Relaxed structures from a DFT study of the bcc Mo(110) / 7.2 N atoms per nm² / hcp Ru(0001) junction

They can include metastable forms and reference structures, such as a clean host or a free molecule. Learned potentials proposed many of the starting structures, and made any amorphous part.

The stack (Mo68N7Ru75), relaxed in r2SCAN under constraints:
150
Lattice="8.1495 0 0 1.434 11.8578 0 0 0 34" pbc="T T F"
Mo 1.506 0.423 6.5
Mo 4.519 1.27 6.5
Mo 7.532 2.117 6.5
Mo 2.396 2.964 6.5
Mo 5.409 3.811 6.5
Mo 8.422 4.658 6.5
Mo 3.285 5.505 6.5
Mo 6.298 6.352 6.5
Mo 1.162 7.199 6.5
Mo 4.175 8.046 6.5
Mo 7.188 8.893 6.5
Mo 2.051 9.74 6.5
Mo 5.064 10.587 6.5
Mo 8.077 11.434 6.5
Mo 0 0 8.745
Mo 3.013 0.847 8.745
Mo 6.026 1.694 8.745
Mo 0.889 2.541 8.745
Mo 3.902 3.388 8.745
Mo 6.915 4.235 8.745
Mo 1.779 5.082 8.745
Mo 4.792 5.929 8.745
Mo 7.805 6.776 8.745
Mo 2.668 7.623 8.745
Mo 5.681 8.47 8.745
Mo 8.694 9.317 8.745
Mo 3.558 10.164 8.745
Mo 6.571 11.011 8.745
Mo 1.482 0.438 10.98
Mo 4.515 1.282 10.977
Mo 7.522 2.133 11.026
Mo 2.384 2.971 10.989
Mo 5.417 3.807 10.968
Mo 8.432 4.629 10.98
Mo 3.287 5.545 10.972
Mo 6.316 6.349 10.994
Mo 1.19 7.181 10.99
Mo 4.172 8.071 11.029
Mo 7.178 8.909 10.984
Mo 2.054 9.733 11.031
Mo 5.05 10.602 10.998
Mo 8.071 11.444 10.959
Mo 4.824 5.91 13.13
Mo 7.823 6.713 13.098
Mo 8.106 0.011 13.23
Mo 2.924 0.964 13.208
Mo 3.892 3.512 13.168
Mo 1.841 5.031 13.219
Mo 8.696 9.202 13.165
Mo 6.579 11.073 13.193
Mo 5.926 1.737 13.269
Mo 0.81 2.524 13.333
Mo 5.622 8.467 13.279
Mo 3.566 10.304 13.304
Mo 6.928 4.236 13.379
Mo 2.681 7.663 13.478
N 8.268 10.737 14.471
N 4.185 2.01 14.562
N 7.263 8.058 14.595
N 5.327 10.147 14.594
N 4.504 7.247 14.786
N 1.944 6.243 14.889
N 6.872 4.359 15.449
Mo 3.987 0.217 15.637
Mo 2.546 2.881 15.589
Mo 0.647 4.781 15.629
Mo 6.314 6.36 15.606
Mo 1.729 9.963 15.609
Mo 1.347 0.474 15.652
Mo 6.851 0.524 15.711
Mo 5.413 3.108 15.781
Mo 3.624 5.496 15.757
Mo 8.808 7.509 15.779
Mo 4.139 9.034 15.803
Mo 6.986 9.805 15.866
Ru 5.435 1.279 17.788
Ru 2.744 1.251 17.859
Ru 8.192 1.263 17.865
Ru 1.384 3.605 17.886
Ru 4.051 3.632 17.862
Ru 6.92 3.669 17.877
Ru 6.86 8.276 17.88
Ru 1.508 8.394 17.942
Ru 2.834 10.716 17.901
Ru 5.512 10.699 17.888
Ru 8.285 10.751 17.853
Ru 2.732 6.026 17.98
Ru 5.467 6.017 17.957
Ru 8.183 5.978 17.955
Ru 4.158 8.312 18.084
Ru 4.113 0.446 19.997
Ru 1.383 0.459 20.013
Ru 6.813 0.463 19.995
Ru 2.761 2.81 20.04
Ru 5.471 2.83 19.984
Ru 8.18 2.812 20.008
Ru 4.109 5.178 20.048
Ru 6.819 5.179 20.028
Ru 6.895 9.935 20.006
Ru 1.453 9.962 20.041
Ru 1.403 5.173 20.052
Ru 5.524 7.544 20.1
Ru 2.775 7.555 20.106
Ru 8.231 7.587 20.054
Ru 4.178 9.943 20.066
Ru 2.75 1.235 22.146
Ru 5.46 1.246 22.134
Ru 1.396 3.6 22.144
Ru 8.2 5.984 22.14
Ru 8.175 1.239 22.15
Ru 4.122 3.601 22.154
Ru 6.832 3.607 22.155
Ru 2.768 5.97 22.174
Ru 5.487 5.968 22.17
Ru 1.428 8.37 22.166
Ru 4.156 8.362 22.178
Ru 6.879 8.365 22.158
Ru 2.81 10.739 22.153
Ru 5.535 10.737 22.156
Ru 8.24 10.736 22.152
Ru 1.386 0.449 24.271
Ru 4.103 0.449 24.271
Ru 6.819 0.449 24.271
Ru 2.76 2.82 24.271
Ru 5.476 2.82 24.271
Ru 8.193 2.82 24.271
Ru 1.417 5.192 24.271
Ru 4.133 5.192 24.271
Ru 6.85 5.192 24.271
Ru 2.79 7.563 24.271
Ru 5.506 7.563 24.271
Ru 8.223 7.563 24.271
Ru 1.447 9.935 24.271
Ru 4.163 9.935 24.271
Ru 6.88 9.935 24.271
Ru 2.747 1.242 26.392
Ru 5.464 1.242 26.392
Ru 8.18 1.242 26.392
Ru 1.404 3.614 26.392
Ru 4.121 3.614 26.392
Ru 6.837 3.614 26.392
Ru 2.777 5.985 26.392
Ru 5.494 5.985 26.392
Ru 8.21 5.985 26.392
Ru 1.434 8.357 26.392
Ru 4.151 8.357 26.392
Ru 6.867 8.357 26.392
Ru 2.808 10.728 26.392
Ru 5.524 10.728 26.392
Ru 8.241 10.728 26.392

The stack (Mo71N7Ru75), relaxed in r2SCAN under constraints:
153
Lattice="8.1495 0 0 1.434 11.8578 0 0 0 34" pbc="T T F"
Mo 1.506 0.423 6.5
Mo 4.519 1.27 6.5
Mo 7.532 2.117 6.5
Mo 2.396 2.964 6.5
Mo 5.409 3.811 6.5
Mo 8.422 4.658 6.5
Mo 3.285 5.505 6.5
Mo 6.298 6.352 6.5
Mo 1.162 7.199 6.5
Mo 4.175 8.046 6.5
Mo 7.188 8.893 6.5
Mo 2.051 9.74 6.5
Mo 5.064 10.587 6.5
Mo 8.077 11.434 6.5
Mo 0 0 8.745
Mo 3.013 0.847 8.745
Mo 6.026 1.694 8.745
Mo 0.889 2.541 8.745
Mo 3.902 3.388 8.745
Mo 6.915 4.235 8.745
Mo 1.779 5.082 8.745
Mo 4.792 5.929 8.745
Mo 7.805 6.776 8.745
Mo 2.668 7.623 8.745
Mo 5.681 8.47 8.745
Mo 8.694 9.317 8.745
Mo 3.558 10.164 8.745
Mo 6.571 11.011 8.745
Mo 1.523 0.398 10.955
Mo 4.542 1.273 11.004
Mo 7.541 2.119 11.015
Mo 2.39 2.952 10.978
Mo 5.382 3.821 10.997
Mo 8.399 4.652 11.006
Mo 3.264 5.515 10.979
Mo 6.29 6.352 10.993
Mo 1.161 7.181 10.992
Mo 4.183 8.038 10.964
Mo 7.209 8.901 10.992
Mo 2.067 9.717 10.984
Mo 5.076 10.614 10.973
Mo 8.093 11.442 11.024
Mo 5.651 8.593 13.116
Mo 3.031 0.856 13.151
Mo 3.826 3.449 13.242
Mo 1.732 4.958 13.199
Mo 4.749 5.922 13.24
Mo 3.613 10.127 13.217
Mo 1.484 11.793 13.225
Mo 6.002 1.807 13.334
Mo 0.903 2.409 13.259
Mo 6.867 4.226 13.3
Mo 2.637 7.601 13.258
Mo 8.725 9.244 13.28
Mo 6.744 10.949 13.33
Mo 7.759 6.842 13.36
N 5.95 7.14 14.436
N 6.721 0.27 14.536
N 1.449 6.486 14.534
N 4.239 1.855 14.592
N 8.48 3.997 14.557
N 4.339 11.327 14.69
Mo 3.031 5.671 15.732
Mo 4.285 8.095 15.666
Mo 5.736 5.634 15.849
Mo 7.092 8.186 15.812
Mo 8.381 10.508 15.843
Mo 0.135 1.002 15.918
Mo 8.392 5.664 15.944
Mo 1.585 8.067 15.895
Mo 5.653 10.434 15.921
Mo 2.866 10.461 15.9
Mo 2.828 1.02 15.995
Mo 1.626 3.336 15.994
Mo 7.035 3.307 15.958
Mo 4.337 3.388 16.004
Mo 5.563 1.002 16.059
N 5.626 7.32 17.032
Ru 6.974 1.768 18.139
Ru 8.36 4.12 18.138
Ru 2.938 4.161 18.113
Ru 4.192 6.443 18.101
Ru 1.602 6.504 18.083
Ru 7.118 6.463 18.117
Ru 2.936 8.892 18.056
Ru 8.411 8.914 18.108
Ru 5.651 8.997 18.14
Ru 7.024 11.226 18.116
Ru 1.599 11.266 18.116
Ru 4.311 11.256 18.107
Ru 1.513 1.76 18.158
Ru 4.23 1.789 18.182
Ru 5.659 4.107 18.165
Ru 1.591 8.095 20.247
Ru 0.181 0.972 20.292
Ru 2.887 0.966 20.283
Ru 5.612 0.969 20.282
Ru 1.566 3.348 20.295
Ru 6.994 3.343 20.294
Ru 4.276 3.352 20.293
Ru 2.93 5.722 20.27
Ru 5.647 5.719 20.277
Ru 8.377 5.718 20.259
Ru 4.301 8.087 20.267
Ru 7.031 8.101 20.262
Ru 2.951 10.452 20.262
Ru 5.671 10.471 20.277
Ru 8.401 10.457 20.264
Ru 1.542 1.767 22.4
Ru 4.259 1.765 22.399
Ru 6.977 1.768 22.398
Ru 2.917 4.144 22.398
Ru 5.638 4.141 22.392
Ru 8.352 4.144 22.4
Ru 1.578 6.517 22.392
Ru 4.29 6.512 22.385
Ru 7.015 6.513 22.375
Ru 2.949 8.882 22.376
Ru 5.664 8.884 22.384
Ru 8.383 8.881 22.384
Ru 4.319 11.249 22.394
Ru 7.041 11.25 22.392
Ru 1.605 11.25 22.398
Ru 0.185 0.975 24.504
Ru 2.902 0.975 24.504
Ru 5.618 0.975 24.504
Ru 1.558 3.347 24.504
Ru 4.275 3.347 24.504
Ru 6.991 3.347 24.504
Ru 2.932 5.718 24.504
Ru 5.648 5.718 24.504
Ru 8.365 5.718 24.504
Ru 1.589 8.09 24.504
Ru 4.305 8.09 24.504
Ru 7.022 8.09 24.504
Ru 2.962 10.461 24.504
Ru 5.679 10.461 24.504
Ru 8.395 10.461 24.504
Ru 1.546 1.769 26.625
Ru 4.262 1.769 26.625
Ru 6.979 1.769 26.625
Ru 2.919 4.14 26.625
Ru 5.636 4.14 26.625
Ru 8.352 4.14 26.625
Ru 1.576 6.512 26.625
Ru 4.293 6.512 26.625
Ru 7.009 6.512 26.625
Ru 2.95 8.883 26.625
Ru 5.666 8.883 26.625
Ru 8.383 8.883 26.625
Ru 1.607 11.255 26.625
Ru 4.323 11.255 26.625
Ru 7.04 11.255 26.625

One of the parted halves (Mo56N4), relaxed in r2SCAN with the first 28 atoms held:
60
Lattice="8.1495 0 0 1.434 11.8578 0 0 0 34" pbc="T T F"
Mo 1.506 0.423 6.5
Mo 4.519 1.27 6.5
Mo 7.532 2.117 6.5
Mo 2.396 2.964 6.5
Mo 5.409 3.811 6.5
Mo 8.422 4.658 6.5
Mo 3.285 5.505 6.5
Mo 6.298 6.352 6.5
Mo 1.162 7.199 6.5
Mo 4.175 8.046 6.5
Mo 7.188 8.893 6.5
Mo 2.051 9.74 6.5
Mo 5.064 10.587 6.5
Mo 8.077 11.434 6.5
Mo 0 0 8.745
Mo 3.013 0.847 8.745
Mo 6.026 1.694 8.745
Mo 0.889 2.541 8.745
Mo 3.902 3.388 8.745
Mo 6.915 4.235 8.745
Mo 1.779 5.082 8.745
Mo 4.792 5.929 8.745
Mo 7.805 6.776 8.745
Mo 2.668 7.623 8.745
Mo 5.681 8.47 8.745
Mo 8.694 9.317 8.745
Mo 3.558 10.164 8.745
Mo 6.571 11.011 8.745
Mo 7.211 8.889 10.942
Mo 1.499 0.401 10.996
Mo 4.516 1.273 10.998
Mo 7.542 2.121 10.983
Mo 2.394 2.959 11.023
Mo 5.386 3.798 10.978
Mo 8.419 4.654 10.982
Mo 3.306 5.509 10.976
Mo 6.301 6.348 11.026
Mo 1.128 7.189 10.989
Mo 4.17 8.057 10.981
Mo 2.071 9.728 11.031
Mo 5.078 10.574 11.011
Mo 8.076 11.433 11.026
Mo 6.563 10.909 13.122
Mo 8.145 0.093 13.202
Mo 3.01 0.837 13.227
Mo 5.999 1.705 13.228
Mo 0.89 2.501 13.154
Mo 3.916 3.454 13.197
Mo 6.902 4.226 13.199
Mo 1.779 5.067 13.214
Mo 4.795 5.908 13.159
Mo 7.83 6.804 13.186
Mo 2.677 7.534 13.168
Mo 5.745 8.473 13.214
Mo 8.724 9.318 13.248
Mo 3.526 10.146 13.325
N 4.377 1.683 14.304
N 8.336 4.887 14.3
N 4.171 8.071 14.267
N 1.867 10.318 14.333

One of the parted halves (Mo15N3Ru75), relaxed in r2SCAN with the first 30 atoms held:
93
Lattice="8.1495 0 0 1.434 11.8578 0 0 0 34" pbc="T T F"
Ru 2.644 1.099 24.497
Ru 5.361 1.099 24.497
Ru 8.077 1.099 24.497
Ru 1.301 3.47 24.497
Ru 4.018 3.47 24.497
Ru 6.734 3.47 24.497
Ru 2.675 5.842 24.497
Ru 5.391 5.842 24.497
Ru 8.108 5.842 24.497
Ru 1.332 8.213 24.497
Ru 4.048 8.213 24.497
Ru 6.765 8.213 24.497
Ru 2.705 10.585 24.497
Ru 5.421 10.585 24.497
Ru 8.138 10.585 24.497
Ru 1.289 1.892 26.618
Ru 4.005 1.892 26.618
Ru 6.722 1.892 26.618
Ru 2.662 4.264 26.618
Ru 5.379 4.264 26.618
Ru 8.095 4.264 26.618
Ru 1.319 6.635 26.618
Ru 4.036 6.635 26.618
Ru 6.752 6.635 26.618
Ru 2.692 9.007 26.618
Ru 5.409 9.007 26.618
Ru 8.125 9.007 26.618
Ru 4.066 11.378 26.618
Ru 6.782 11.378 26.618
Ru 9.499 11.378 26.618
N 5.379 4.258 14.789
N 1.31 6.602 14.827
N 4.059 11.368 14.791
Mo 2.638 1.108 15.917
Mo 4.001 3.439 15.926
Mo 6.757 3.414 15.909
Mo 5.397 5.861 15.907
Mo 1.322 8.223 15.908
Mo 2.673 10.566 15.921
Mo 5.454 10.562 15.908
Mo 5.368 1.076 16.048
Mo 8.092 1.079 16.01
Mo 1.298 3.475 16.013
Mo 2.714 5.827 15.957
Mo 8.069 5.806 15.954
Mo 6.785 8.217 16.01
Mo 8.136 10.597 15.989
Mo 4.051 8.234 16.05
Ru 5.381 4.266 18.036
Ru 1.318 6.625 18.041
Ru 4.066 11.376 18.044
Ru 1.285 1.9 18.109
Ru 4.008 1.89 18.135
Ru 6.72 1.872 18.103
Ru 2.659 4.257 18.125
Ru 8.097 4.256 18.132
Ru 4.038 6.65 18.118
Ru 6.753 6.639 18.132
Ru 2.692 9.005 18.136
Ru 5.411 8.992 18.104
Ru 8.12 9.012 18.113
Ru 6.784 11.387 18.117
Ru 9.496 11.377 18.118
Ru 2.644 1.094 20.267
Ru 5.364 1.096 20.291
Ru 8.079 1.095 20.289
Ru 1.301 3.47 20.282
Ru 4.023 3.469 20.264
Ru 6.732 3.459 20.27
Ru 2.677 5.839 20.271
Ru 5.391 5.845 20.269
Ru 8.108 5.838 20.27
Ru 1.331 8.205 20.266
Ru 4.05 8.211 20.289
Ru 6.767 8.212 20.286
Ru 2.708 10.584 20.269
Ru 5.421 10.578 20.274
Ru 8.137 10.587 20.285
Ru 1.29 1.891 22.392
Ru 4.006 1.894 22.391
Ru 6.719 1.892 22.391
Ru 2.661 4.263 22.389
Ru 5.377 4.263 22.377
Ru 8.097 4.265 22.389
Ru 1.319 6.634 22.373
Ru 4.034 6.634 22.389
Ru 6.753 6.635 22.39
Ru 2.694 9.005 22.391
Ru 5.407 9.004 22.393
Ru 8.124 9.002 22.393
Ru 4.064 11.377 22.378
Ru 6.781 11.378 22.391
Ru 9.5 11.377 22.392

One of the parted halves (Mo56N3), relaxed in r2SCAN with the first 28 atoms held:
59
Lattice="8.1495 0 0 1.434 11.8578 0 0 0 34" pbc="T T F"
Mo 1.506 0.423 6.5
Mo 4.519 1.27 6.5
Mo 7.532 2.117 6.5
Mo 2.396 2.964 6.5
Mo 5.409 3.811 6.5
Mo 8.422 4.658 6.5
Mo 3.285 5.505 6.5
Mo 6.298 6.352 6.5
Mo 1.162 7.199 6.5
Mo 4.175 8.046 6.5
Mo 7.188 8.893 6.5
Mo 2.051 9.74 6.5
Mo 5.064 10.587 6.5
Mo 8.077 11.434 6.5
Mo 0 0 8.745
Mo 3.013 0.847 8.745
Mo 6.026 1.694 8.745
Mo 0.889 2.541 8.745
Mo 3.902 3.388 8.745
Mo 6.915 4.235 8.745
Mo 1.779 5.082 8.745
Mo 4.792 5.929 8.745
Mo 7.805 6.776 8.745
Mo 2.668 7.623 8.745
Mo 5.681 8.47 8.745
Mo 8.694 9.317 8.745
Mo 3.558 10.164 8.745
Mo 6.571 11.011 8.745
Mo 7.166 8.873 10.947
Mo 1.504 0.407 11.009
Mo 4.515 1.275 10.983
Mo 7.556 2.105 10.991
Mo 2.398 2.972 10.994
Mo 5.401 3.797 11.024
Mo 8.421 4.656 11.004
Mo 3.267 5.519 10.992
Mo 6.283 6.346 10.972
Mo 1.156 7.206 10.996
Mo 4.166 8.054 10.998
Mo 2.057 9.752 10.97
Mo 5.101 10.6 10.971
Mo 8.091 11.437 11.052
Mo 6.844 4.328 13.102
Mo 5.705 8.414 13.136
Mo 6.642 10.915 13.116
Mo 3.053 0.876 13.186
Mo 0.845 2.521 13.19
Mo 3.836 3.521 13.207
Mo 1.748 5.117 13.166
Mo 4.73 5.964 13.173
Mo 7.771 6.747 13.151
Mo 2.653 7.688 13.207
Mo 8.578 9.215 13.198
Mo 3.754 10.152 13.19
Mo 6.05 1.688 13.374
Mo 1.547 11.623 13.363
N 2.087 9.706 14.159
N 7.768 1.41 14.281
N 4.349 1.863 14.284

One of the parted halves (Mo15N4Ru75), relaxed in r2SCAN with the first 30 atoms held:
94
Lattice="8.1495 0 0 1.434 11.8578 0 0 0 34" pbc="T T F"
Ru 2.644 1.099 24.497
Ru 5.361 1.099 24.497
Ru 8.077 1.099 24.497
Ru 1.301 3.47 24.497
Ru 4.018 3.47 24.497
Ru 6.734 3.47 24.497
Ru 2.675 5.842 24.497
Ru 5.391 5.842 24.497
Ru 8.108 5.842 24.497
Ru 1.332 8.213 24.497
Ru 4.048 8.213 24.497
Ru 6.765 8.213 24.497
Ru 2.705 10.585 24.497
Ru 5.421 10.585 24.497
Ru 8.138 10.585 24.497
Ru 1.289 1.892 26.618
Ru 4.005 1.892 26.618
Ru 6.722 1.892 26.618
Ru 2.662 4.264 26.618
Ru 5.379 4.264 26.618
Ru 8.095 4.264 26.618
Ru 1.319 6.635 26.618
Ru 4.036 6.635 26.618
Ru 6.752 6.635 26.618
Ru 2.692 9.007 26.618
Ru 5.409 9.007 26.618
Ru 8.125 9.007 26.618
Ru 4.066 11.378 26.618
Ru 6.782 11.378 26.618
Ru 9.499 11.378 26.618
N 4.014 1.824 14.735
N 4 5.347 14.831
N 2.683 9.022 14.787
N 8.073 4.166 14.865
Mo 4.014 3.502 15.66
Mo 5.381 1.044 15.929
Mo 2.632 1.078 15.945
Mo 8.084 5.813 15.919
Mo 1.325 8.199 15.905
Mo 4.111 8.258 15.912
Mo 2.711 10.61 15.941
Mo 8.074 1.07 16.031
Mo 1.331 3.402 15.997
Mo 6.682 3.385 16.005
Mo 2.569 5.881 16.02
Mo 5.471 5.884 15.972
Mo 6.797 8.251 15.992
Mo 5.428 10.57 16.047
Mo 8.152 10.57 16.002
Ru 4.006 1.907 18.047
Ru 1.284 1.879 18.143
Ru 6.722 1.877 18.148
Ru 2.674 4.271 18.08
Ru 5.362 4.268 18.087
Ru 8.091 4.259 18.062
Ru 4.035 6.64 18.075
Ru 6.756 6.656 18.144
Ru 2.697 9.008 18.05
Ru 5.413 9.021 18.124
Ru 8.127 9.014 18.118
Ru 4.07 11.381 18.141
Ru 6.781 11.363 18.109
Ru 9.494 11.384 18.124
Ru 1.3 6.649 18.173
Ru 2.655 1.104 20.261
Ru 5.349 1.092 20.267
Ru 8.077 1.102 20.291
Ru 1.306 3.473 20.262
Ru 4.018 3.475 20.254
Ru 6.726 3.474 20.265
Ru 2.672 5.837 20.268
Ru 5.39 5.838 20.267
Ru 8.102 5.83 20.273
Ru 1.337 8.218 20.272
Ru 4.048 8.206 20.271
Ru 6.764 8.219 20.285
Ru 2.705 10.578 20.271
Ru 5.425 10.578 20.294
Ru 8.137 10.582 20.296
Ru 1.288 1.891 22.388
Ru 4.003 1.899 22.382
Ru 6.722 1.893 22.386
Ru 2.663 4.263 22.384
Ru 5.374 4.264 22.384
Ru 8.094 4.261 22.374
Ru 1.323 6.632 22.389
Ru 4.033 6.631 22.384
Ru 6.746 6.629 22.393
Ru 2.691 9.002 22.38
Ru 5.406 9.005 22.394
Ru 8.127 9.004 22.395
Ru 4.066 11.381 22.391
Ru 6.779 11.379 22.393
Ru 9.5 11.377 22.394

One of the parted halves (Mo56N5), relaxed in r2SCAN with the first 28 atoms held:
61
Lattice="8.1495 0 0 1.434 11.8578 0 0 0 34" pbc="T T F"
Mo 1.506 0.423 6.5
Mo 4.519 1.27 6.5
Mo 7.532 2.117 6.5
Mo 2.396 2.964 6.5
Mo 5.409 3.811 6.5
Mo 8.422 4.658 6.5
Mo 3.285 5.505 6.5
Mo 6.298 6.352 6.5
Mo 1.162 7.199 6.5
Mo 4.175 8.046 6.5
Mo 7.188 8.893 6.5
Mo 2.051 9.74 6.5
Mo 5.064 10.587 6.5
Mo 8.077 11.434 6.5
Mo 0 0 8.745
Mo 3.013 0.847 8.745
Mo 6.026 1.694 8.745
Mo 0.889 2.541 8.745
Mo 3.902 3.388 8.745
Mo 6.915 4.235 8.745
Mo 1.779 5.082 8.745
Mo 4.792 5.929 8.745
Mo 7.805 6.776 8.745
Mo 2.668 7.623 8.745
Mo 5.681 8.47 8.745
Mo 8.694 9.317 8.745
Mo 3.558 10.164 8.745
Mo 6.571 11.011 8.745
Mo 7.508 2.123 10.947
Mo 1.529 0.418 11.02
Mo 4.514 1.284 11.035
Mo 2.396 2.961 11.011
Mo 5.383 3.845 10.989
Mo 8.381 4.637 10.96
Mo 3.28 5.503 10.954
Mo 6.31 6.384 10.99
Mo 1.178 7.17 10.995
Mo 7.178 8.914 10.995
Mo 2.041 9.711 10.987
Mo 5.073 10.597 10.963
Mo 8.116 11.438 10.961
Mo 4.18 8.045 11.094
Mo 0.021 0.107 13.079
Mo 6.02 1.77 13.148
Mo 6.896 4.134 13.089
Mo 0.928 2.48 13.247
Mo 1.59 5 13.156
Mo 7.778 6.796 13.182
Mo 8.712 9.276 13.195
Mo 6.828 11.147 13.188
Mo 3.86 3.455 13.269
Mo 4.962 6.013 13.31
Mo 2.648 7.329 13.301
Mo 5.707 8.788 13.312
Mo 3.336 10.074 13.293
Mo 3.112 0.664 13.382
N 3.267 5.423 14.132
N 5.086 10.658 14.073
N 2.575 2.312 14.301
N 6.205 7.135 14.293
N 2.12 8.95 14.318

One of the parted halves (Mo15N2Ru75), relaxed in r2SCAN with the first 30 atoms held:
92
Lattice="8.1495 0 0 1.434 11.8578 0 0 0 34" pbc="T T F"
Ru 2.644 1.099 24.497
Ru 5.361 1.099 24.497
Ru 8.077 1.099 24.497
Ru 1.301 3.47 24.497
Ru 4.018 3.47 24.497
Ru 6.734 3.47 24.497
Ru 2.675 5.842 24.497
Ru 5.391 5.842 24.497
Ru 8.108 5.842 24.497
Ru 1.332 8.213 24.497
Ru 4.048 8.213 24.497
Ru 6.765 8.213 24.497
Ru 2.705 10.585 24.497
Ru 5.421 10.585 24.497
Ru 8.138 10.585 24.497
Ru 1.289 1.892 26.618
Ru 4.005 1.892 26.618
Ru 6.722 1.892 26.618
Ru 2.662 4.264 26.618
Ru 5.379 4.264 26.618
Ru 8.095 4.264 26.618
Ru 1.319 6.635 26.618
Ru 4.036 6.635 26.618
Ru 6.752 6.635 26.618
Ru 2.692 9.007 26.618
Ru 5.409 9.007 26.618
Ru 8.125 9.007 26.618
Ru 4.066 11.378 26.618
Ru 6.782 11.378 26.618
Ru 9.499 11.378 26.618
N 8.097 4.254 14.802
N 2.698 9.024 14.802
Mo 1.347 3.448 15.914
Mo 6.7 3.432 15.913
Mo 8.098 5.86 15.916
Mo 1.3 8.213 15.923
Mo 4.073 8.178 15.911
Mo 2.7 10.627 15.912
Mo 2.67 1.079 15.995
Mo 5.355 1.06 15.975
Mo 8.076 1.122 16.019
Mo 4.028 3.443 15.984
Mo 2.689 5.83 16.043
Mo 5.405 5.818 16.012
Mo 6.755 8.245 15.992
Mo 5.416 10.574 16.001
Mo 8.137 10.609 16.009
Ru 8.096 4.261 18.042
Ru 2.692 9.008 18.04
Ru 1.29 1.886 18.115
Ru 4.008 1.891 18.101
Ru 6.719 1.884 18.119
Ru 2.666 4.274 18.109
Ru 5.376 4.262 18.116
Ru 1.32 6.635 18.125
Ru 4.035 6.618 18.103
Ru 6.747 6.641 18.108
Ru 5.407 9.011 18.119
Ru 8.123 9.013 18.112
Ru 4.071 11.376 18.124
Ru 6.778 11.365 18.1
Ru 9.496 11.39 18.116
Ru 2.648 1.098 20.281
Ru 5.361 1.09 20.285
Ru 8.079 1.099 20.285
Ru 1.303 3.466 20.269
Ru 4.019 3.472 20.283
Ru 6.736 3.467 20.269
Ru 2.677 5.839 20.286
Ru 5.395 5.838 20.285
Ru 8.108 5.837 20.26
Ru 1.335 8.213 20.265
Ru 4.047 8.206 20.272
Ru 6.765 8.214 20.28
Ru 2.705 10.584 20.272
Ru 5.423 10.582 20.292
Ru 8.139 10.583 20.289
Ru 1.287 1.891 22.392
Ru 4.003 1.892 22.394
Ru 6.725 1.893 22.391
Ru 2.66 4.266 22.39
Ru 5.38 4.266 22.39
Ru 8.095 4.264 22.375
Ru 1.319 6.636 22.388
Ru 4.034 6.634 22.389
Ru 6.753 6.633 22.391
Ru 2.69 9.005 22.375
Ru 5.408 9.005 22.39
Ru 8.126 9.004 22.39
Ru 4.065 11.378 22.392
Ru 6.781 11.377 22.393
Ru 9.499 11.377 22.391

One of the parted halves (Mo56N3), relaxed in r2SCAN with the first 28 atoms held:
59
Lattice="8.1495 0 0 1.434 11.8578 0 0 0 34" pbc="T T F"
Mo 1.506 0.423 6.5
Mo 4.519 1.27 6.5
Mo 7.532 2.117 6.5
Mo 2.396 2.964 6.5
Mo 5.409 3.811 6.5
Mo 8.422 4.658 6.5
Mo 3.285 5.505 6.5
Mo 6.298 6.352 6.5
Mo 1.162 7.199 6.5
Mo 4.175 8.046 6.5
Mo 7.188 8.893 6.5
Mo 2.051 9.74 6.5
Mo 5.064 10.587 6.5
Mo 8.077 11.434 6.5
Mo 0 0 8.745
Mo 3.013 0.847 8.745
Mo 6.026 1.694 8.745
Mo 0.889 2.541 8.745
Mo 3.902 3.388 8.745
Mo 6.915 4.235 8.745
Mo 1.779 5.082 8.745
Mo 4.792 5.929 8.745
Mo 7.805 6.776 8.745
Mo 2.668 7.623 8.745
Mo 5.681 8.47 8.745
Mo 8.694 9.317 8.745
Mo 3.558 10.164 8.745
Mo 6.571 11.011 8.745
Mo 1.52 0.413 11.006
Mo 4.524 1.288 10.984
Mo 7.532 2.117 11.019
Mo 2.391 2.948 10.984
Mo 5.395 3.822 11.006
Mo 8.429 4.645 10.963
Mo 3.281 5.511 11.032
Mo 6.287 6.358 11.024
Mo 1.128 7.185 10.958
Mo 4.175 8.047 10.985
Mo 7.221 8.908 10.958
Mo 2.062 9.734 11.024
Mo 5.068 10.582 11.032
Mo 8.07 11.448 10.964
Mo 6.058 1.613 13.133
Mo 0.857 2.622 13.132
Mo 1.74 5.039 13.134
Mo 7.781 6.741 13.116
Mo 8.718 9.352 13.116
Mo 6.609 11.054 13.134
Mo 3.007 0.812 13.214
Mo 3.907 3.423 13.214
Mo 6.854 4.252 13.23
Mo 2.454 7.557 13.207
Mo 5.896 8.536 13.207
Mo 1.494 11.84 13.231
Mo 4.712 6.17 13.373
Mo 3.637 9.923 13.372
N 4.175 8.047 14.137
N 5.207 4.457 14.273
N 3.143 11.635 14.272
